Relaxed structures from a DFT study of interstitial H in amorphous InGaZnO4 (cooled at 3 K/ps)

They can include metastable forms and reference structures, such as a clean host or a free molecule. Learned potentials proposed many of the starting structures, and made any amorphous part.

A periodic cell (24 Ga, 1 H, 24 In, 96 O and 24 Zn atoms, charge -1), relaxed in r2SCAN:
169
Lattice="12.854 0 0 0 12.854 0 0 0 12.854" pbc="T T T"
O 10.423 0.458 0.286
In 6.225 11.97 0.26
O 12.804 7.453 0.459
O 5.585 3.407 0.642
O 12.575 2.368 0.654
In 11.667 11.67 0.736
O 1.77 12.427 0.664
Ga 11.966 4.087 0.927
Ga 1.536 8.7 0.904
O 2.578 2.368 1.045
Ga 11.36 8.635 0.976
O 7.816 10.813 1.003
Zn 1.644 5.73 1.098
O 0.152 9.968 1.094
In 3.565 0.574 1.186
O 10.074 7.22 1.157
In 5.533 5.714 1.25
O 7.329 6.703 1.326
O 10.363 10.225 1.346
Zn 9.843 1.803 1.541
O 8.023 2.6 1.679
In 6.966 8.818 1.66
O 2.726 9.963 1.744
O 3.456 5.153 1.8
O 5.535 0.389 1.923
Zn 8.66 4.492 1.874
O 10.498 3.68 1.974
O 4.899 7.838 1.969
O 0.22 4.95 2.083
In 0.9 1.715 2.208
O 1.774 7.391 2.245
O 5.677 10.433 2.368
O 12.513 12.602 2.448
In 6.05 2.51 2.544
In 1.311 11.258 2.535
Ga 4.207 9.456 2.644
Zn 8.96 10.793 2.676
O 2.34 0.264 3.045
Zn 3.475 6.885 2.956
O 5.843 4.698 3.1
O 11.726 8.301 3.084
O 8.498 8.874 3.171
O 10.222 1.026 3.294
In 9.87 7.089 3.279
Zn 6.117 12.023 3.438
O 4.185 2.439 3.547
In 0.179 6.599 3.495
O 8.616 5.424 3.554
Zn 3.706 4.306 3.728
O 0.026 2.508 3.912
O 7.948 12.007 3.934
Ga 11.384 12.619 3.92
In 11.177 3.709 3.989
Ga 6.917 5.674 4.219
O 11.323 5.727 4.215
O 10.495 10.968 4.186
Ga 3.515 0.947 4.306
O 6.831 1.997 4.417
O 3.711 9.296 4.418
O 0.498 10.379 4.367
In 8.671 1.256 4.61
Ga 11.533 9.435 4.594
O 4.566 12.319 4.603
O 3.965 6.268 4.66
O 6.7 7.446 4.726
O 2.116 4.428 4.886
O 1.241 7.33 5.125
Zn 8.225 8.55 5.096
Zn 1.878 9.11 5.091
O 10.159 7.993 5.329
O 12.194 0.161 5.504
Zn 1.199 2.825 5.455
O 9.97 2.894 5.455
Zn 8.902 11.331 5.518
O 2.476 1.343 5.748
In 4.893 7.964 5.665
O 6.641 4.865 5.842
Ga 2.407 6.006 5.838
Ga 4.087 11.192 5.938
Zn 6.398 2.947 5.975
O 9.274 0.168 6.259
Zn 11.276 1.563 6.435
O 5.387 9.987 6.376
O 2.365 10.601 6.429
In 0.321 11.445 6.371
O 11.793 9.814 6.462
O 8.592 9.766 6.64
Zn 10.498 6.724 6.772
O 4.949 2.605 7.146
O 0.098 2.651 7.128
O 3.465 7.191 7.064
Ga 3.517 1.53 7.243
O 11.264 5.055 7.218
Ga 6.842 5.848 7.345
O 1.331 5.568 7.358
O 4.058 12.548 7.392
In 9.5 3.869 7.473
O 6.213 7.636 7.492
O 7.653 2.675 7.596
O 8.648 5.864 7.638
Ga 10.306 9.524 7.571
Ga 12.849 4.4 7.82
In 6.796 9.782 7.839
Zn 8.524 0.858 7.891
O 10.302 1.981 7.989
O 7.124 11.991 8.202
O 0.887 12.248 8.23
Zn 1.797 7.091 8.387
O 2.549 2.348 8.534
O 10.301 7.916 8.514
O 5.708 5.117 8.64
In 2.505 10.93 8.587
O 10.321 10.912 8.743
Ga 5.415 12.37 8.698
In 6.008 2.959 8.935
In 4.658 7.004 8.852
O 1.924 8.909 8.871
In 0.727 1.446 8.968
O 4.553 10.826 9.279
Zn 8.696 6.862 9.361
Zn 2.667 4.071 9.513
O 5.19 1.069 9.6
O 9.932 4.004 9.638
O 0.595 4.081 9.594
Zn 8.6 11.438 9.575
O 2.995 6.017 9.69
O 7.554 9.682 9.724
Ga 10.214 2.155 9.837
O 8.956 0.691 9.867
O 11.939 1.575 10.206
O 6.963 6.988 10.231
O 0.002 6.937 10.47
Zn 11.03 7.637 10.484
O 4.714 8.333 10.508
In 11.479 10.661 10.482
O 2.041 0.695 10.613
O 6.874 3.604 10.674
In 0.876 9.001 10.653
Ga 3.801 1.267 10.82
Zn 6.173 5.352 10.829
O 3.768 3.105 10.885
O 2.416 10.764 10.876
Ga 0.299 5.192 11.024
Ga 6.611 8.698 11.001
Ga 4.147 10.065 10.981
O 9.611 6.442 11.084
O 9.584 11.439 11.335
Ga 9.85 4.502 11.398
Zn 3.217 6.748 11.522
Ga 9.131 0.382 11.741
O 12.546 12.14 11.733
Ga 1.573 12.188 11.746
O 9.591 2.49 11.759
O 10.852 9.024 11.882
O 5.63 10.219 12.026
Zn 11.985 1.347 12.056
O 11.657 4.692 12.065
O 1.815 5.153 12.132
O 4.749 5.7 12.138
O 2.306 8.34 12.114
O 4.396 0.124 12.175
O 7.427 0.635 12.34
H 12.688 7.251 12.369
O 7.835 8.482 12.419
In 7.394 2.76 12.461
Zn 9.107 10.01 12.56
In 3.567 3.845 12.81
O 8.562 4.839 12.763
Ga 8.696 6.8 12.799

A periodic cell (24 Ga, 1 H, 24 In, 96 O and 24 Zn atoms, charge -1), relaxed in HSE06:
169
Lattice="12.854 0 0 0 12.854 0 0 0 12.854" pbc="T T T"
In 6.231 11.99 0.233
O 10.435 0.462 0.272
O 12.775 7.476 0.472
O 5.585 3.391 0.646
O 12.595 2.365 0.658
In 11.667 11.677 0.741
O 1.802 12.407 0.656
Ga 11.964 4.073 0.932
Ga 1.515 8.691 0.916
Ga 11.334 8.65 0.958
O 7.788 10.817 1.006
O 2.584 2.365 1.069
Zn 1.652 5.7 1.124
O 0.148 9.982 1.1
In 3.567 0.577 1.174
O 10.051 7.243 1.16
In 5.514 5.729 1.265
O 7.3 6.722 1.293
O 10.358 10.246 1.34
Zn 9.838 1.788 1.545
O 8.018 2.593 1.661
In 6.963 8.816 1.657
O 3.458 5.136 1.817
O 2.706 9.941 1.774
O 5.527 0.369 1.906
Zn 8.668 4.478 1.868
O 10.504 3.659 1.984
O 4.88 7.811 1.968
O 0.198 4.959 2.084
In 0.903 1.72 2.216
O 1.764 7.372 2.243
O 5.676 10.384 2.385
O 12.518 12.6 2.444
In 6.058 2.506 2.54
In 1.312 11.263 2.525
Ga 4.199 9.427 2.643
Zn 8.944 10.791 2.676
O 2.333 0.271 3.033
Zn 3.46 6.88 2.988
O 5.862 4.699 3.086
O 11.718 8.311 3.095
O 8.49 8.869 3.167
O 10.205 0.985 3.286
In 9.873 7.101 3.274
Zn 6.108 11.994 3.42
O 8.612 5.454 3.522
In 0.166 6.618 3.485
O 4.217 2.421 3.557
Zn 3.717 4.287 3.741
O 0.025 2.516 3.906
O 7.935 12.002 3.939
Ga 11.389 12.61 3.916
In 11.191 3.726 3.984
Ga 6.923 5.678 4.209
O 11.321 5.734 4.192
O 10.499 10.967 4.186
Ga 3.519 0.932 4.292
O 6.87 2.023 4.403
O 3.707 9.204 4.401
O 0.507 10.386 4.37
In 8.684 1.253 4.611
Ga 11.526 9.438 4.599
O 4.542 12.286 4.579
O 3.974 6.241 4.68
O 6.697 7.439 4.742
O 2.133 4.411 4.901
O 1.253 7.317 5.106
Zn 8.228 8.542 5.092
Zn 1.884 9.111 5.083
O 10.157 7.988 5.331
O 9.994 2.895 5.438
O 12.191 0.151 5.502
Zn 1.205 2.816 5.454
Zn 8.908 11.34 5.511
O 2.505 1.355 5.74
In 4.892 7.95 5.673
O 6.673 4.869 5.831
Ga 2.408 5.995 5.835
Zn 6.411 2.954 5.968
Ga 4.103 11.232 5.983
O 9.264 0.177 6.256
Zn 11.295 1.584 6.424
O 5.37 9.984 6.39
O 2.381 10.618 6.434
In 0.328 11.443 6.354
O 11.791 9.824 6.46
O 8.599 9.773 6.636
Zn 10.489 6.725 6.796
O 0.113 2.654 7.14
O 3.48 7.183 7.076
Ga 3.535 1.565 7.236
O 4.963 2.64 7.15
O 11.268 5.049 7.22
O 1.326 5.576 7.349
Ga 6.847 5.849 7.333
O 4.114 12.602 7.358
In 9.514 3.869 7.48
O 6.221 7.634 7.491
O 7.67 2.682 7.597
O 8.647 5.85 7.647
Ga 10.311 9.525 7.574
Ga 0.003 4.404 7.824
In 6.806 9.788 7.815
Zn 8.548 0.871 7.895
O 10.319 1.995 7.984
O 7.118 11.984 8.22
O 0.892 12.244 8.207
Zn 1.829 7.088 8.382
O 2.551 2.342 8.538
O 10.295 7.919 8.512
O 5.724 5.12 8.633
In 2.463 10.902 8.596
Ga 5.415 12.394 8.695
O 10.33 10.892 8.762
In 6.036 2.97 8.923
In 4.682 7 8.858
O 1.866 8.912 8.868
In 0.745 1.425 8.961
O 4.495 10.882 9.263
Zn 8.68 6.846 9.368
Zn 2.653 4.071 9.541
O 5.189 1.095 9.591
O 9.93 4.002 9.645
O 0.596 4.12 9.599
Zn 8.604 11.425 9.575
O 3.018 6.027 9.691
O 7.537 9.675 9.699
Ga 10.241 2.161 9.832
O 8.994 0.694 9.858
O 11.97 1.599 10.201
O 6.944 6.984 10.24
O 12.837 6.944 10.523
Zn 11.015 7.636 10.493
O 4.721 8.367 10.478
In 11.476 10.652 10.502
O 2.05 0.665 10.599
O 6.843 3.595 10.686
In 0.865 8.99 10.67
Ga 3.797 1.271 10.81
O 3.724 3.098 10.918
Zn 6.159 5.348 10.85
O 2.41 10.741 10.885
Ga 0.29 5.199 11.046
Ga 6.606 8.705 10.987
Ga 4.158 10.093 10.953
O 9.597 6.439 11.087
O 9.577 11.447 11.335
Ga 9.846 4.498 11.404
Zn 3.192 6.728 11.533
Ga 9.143 0.396 11.729
O 12.55 12.14 11.746
Ga 1.576 12.171 11.744
O 9.586 2.49 11.753
O 10.829 9.032 11.884
O 5.635 10.259 11.992
Zn 12.001 1.343 12.054
O 11.65 4.68 12.075
O 1.809 5.149 12.147
O 2.274 8.318 12.127
O 4.404 0.148 12.171
O 4.736 5.694 12.16
O 7.437 0.641 12.321
H 12.683 7.262 12.385
O 7.822 8.494 12.408
In 7.387 2.756 12.459
Zn 9.088 10.027 12.564
In 3.576 3.835 12.834
O 8.562 4.844 12.764
Ga 8.683 6.809 12.797

A periodic cell (24 Ga, 24 In, 96 O and 24 Zn atoms), relaxed in r2SCAN:
168
Lattice="12.854 0 0 0 12.854 0 0 0 12.854" pbc="T T T"
In 3.552 3.898 0.005
O 0.21 7.853 0.089
O 10.325 0.256 0.448
In 6.138 11.904 0.354
O 12.556 2.384 0.536
O 5.515 3.279 0.627
In 11.736 11.579 0.753
O 1.711 12.61 0.751
Ga 11.956 4.097 0.88
Zn 1.601 5.949 1.004
Ga 1.694 8.814 0.999
O 10.508 9.948 0.953
O 7.898 10.869 1
O 10.275 7.144 1.095
In 3.571 0.687 1.244
O 2.561 2.469 1.151
O 7.396 6.774 1.189
Ga 11.658 8.491 1.17
In 5.542 5.838 1.256
O 0.287 10.067 1.33
Zn 9.787 1.763 1.539
O 8.006 2.654 1.604
In 7.034 8.853 1.601
Zn 8.678 4.545 1.727
O 3.441 5.255 1.785
O 2.855 10.126 1.766
O 10.485 3.663 1.906
O 0.185 5.088 1.936
O 5.51 0.423 2.001
O 4.963 7.872 1.994
In 0.838 1.667 2.111
O 1.776 7.45 2.304
O 5.763 10.488 2.385
O 12.499 12.627 2.469
In 6.025 2.596 2.565
Zn 8.98 10.808 2.643
Ga 4.292 9.503 2.663
In 1.379 11.348 2.652
O 5.938 4.76 3.001
Zn 3.492 6.971 3.03
O 2.356 0.341 3.107
O 11.838 8.215 3.093
O 8.584 8.876 3.076
In 9.97 7.032 3.232
O 10.231 1.155 3.363
O 8.645 5.434 3.458
Zn 6.079 12.095 3.529
Zn 3.457 4.351 3.646
O 4.173 2.567 3.657
In 0.327 6.337 3.666
O 12.851 2.509 3.829
In 11.085 3.622 3.94
O 7.944 12.066 3.904
Ga 11.372 12.681 3.92
O 10.51 10.977 4.024
Ga 6.966 5.693 4.186
O 11.335 5.638 4.251
O 3.665 9.105 4.348
Ga 3.513 1.031 4.362
O 6.79 2.033 4.423
O 0.521 10.414 4.421
Ga 11.569 9.44 4.53
In 8.631 1.308 4.642
O 1.747 4.661 4.713
O 3.911 6.157 4.703
O 6.689 7.473 4.662
O 4.511 12.353 4.711
Zn 8.247 8.543 4.987
O 10.173 7.99 5.227
Zn 1.879 9.137 5.151
O 1.164 7.388 5.257
Zn 1.107 2.875 5.388
O 12.147 0.159 5.545
O 9.939 2.922 5.51
Zn 8.861 11.367 5.467
In 4.887 7.928 5.662
O 2.453 1.474 5.781
O 6.665 4.906 5.817
Ga 2.359 6.07 5.906
Zn 6.332 3.002 5.976
Ga 4.026 11.308 6.133
O 9.221 0.183 6.261
O 11.73 9.845 6.393
O 5.239 9.978 6.427
In 0.263 11.44 6.425
Zn 11.226 1.562 6.482
O 8.532 9.783 6.529
O 2.296 10.643 6.57
Zn 10.531 6.721 6.658
O 0.066 2.632 7.129
O 3.41 7.268 7.061
O 4.904 2.677 7.186
Ga 3.489 1.579 7.291
O 11.274 5.106 7.321
O 1.42 5.46 7.438
Ga 6.863 5.842 7.357
In 9.496 3.898 7.502
O 6.208 7.624 7.476
Ga 10.235 9.63 7.478
O 3.971 12.607 7.519
O 7.622 2.707 7.574
O 8.662 5.875 7.649
Ga 12.85 4.37 7.84
In 6.766 9.773 7.776
Zn 8.451 0.876 7.871
O 10.254 2.005 8.033
O 6.937 11.922 8.21
O 10.241 7.988 8.307
O 10.191 11.141 8.487
O 0.524 12.038 8.495
O 2.498 2.345 8.583
Zn 1.609 6.999 8.594
O 5.744 5.14 8.678
In 4.589 6.986 8.786
In 2.309 10.811 8.808
Ga 5.279 12.304 8.868
In 6.015 2.94 8.953
In 0.666 1.541 9.086
O 1.843 8.815 9.143
Zn 8.726 7.025 9.303
Zn 2.679 4.051 9.538
O 4.303 10.875 9.534
Zn 8.499 11.461 9.517
O 0.533 3.93 9.64
O 5.173 1.078 9.671
O 9.892 3.956 9.709
O 3.018 5.968 9.721
O 7.569 9.653 9.66
O 8.739 0.676 9.823
Ga 10.061 2.088 9.878
Zn 11.238 7.802 10.03
In 11.582 11.54 9.987
O 11.744 1.147 10.137
O 0.128 6.813 10.109
O 7.121 6.982 10.342
O 4.789 8.285 10.434
O 11.932 9.538 10.521
O 2.038 0.634 10.588
O 6.9 3.566 10.685
Zn 6.28 5.356 10.822
Ga 3.779 1.259 10.877
O 3.697 3.088 10.956
Ga 0.347 5.208 10.999
O 9.864 6.724 10.976
In 0.904 8.719 11.04
Ga 6.635 8.708 10.978
O 2.188 10.653 11.096
Ga 3.966 9.835 11.209
O 9.648 11.481 11.196
Ga 9.983 4.834 11.269
Zn 3.365 6.726 11.52
Ga 9.056 0.315 11.788
O 9.655 2.181 11.781
O 12.571 12.142 11.781
Ga 1.584 12.232 11.848
O 11.709 4.73 12.011
Zn 11.717 1.324 12.091
O 1.856 5.244 12.102
O 4.851 5.66 12.148
O 5.583 10.106 12.112
O 4.316 0.089 12.245
O 2.753 8.434 12.258
O 7.996 8.598 12.345
O 7.338 0.538 12.359
In 7.298 2.652 12.444
Zn 9.113 10.165 12.468
O 8.711 4.965 12.613
Ga 8.826 6.915 12.738
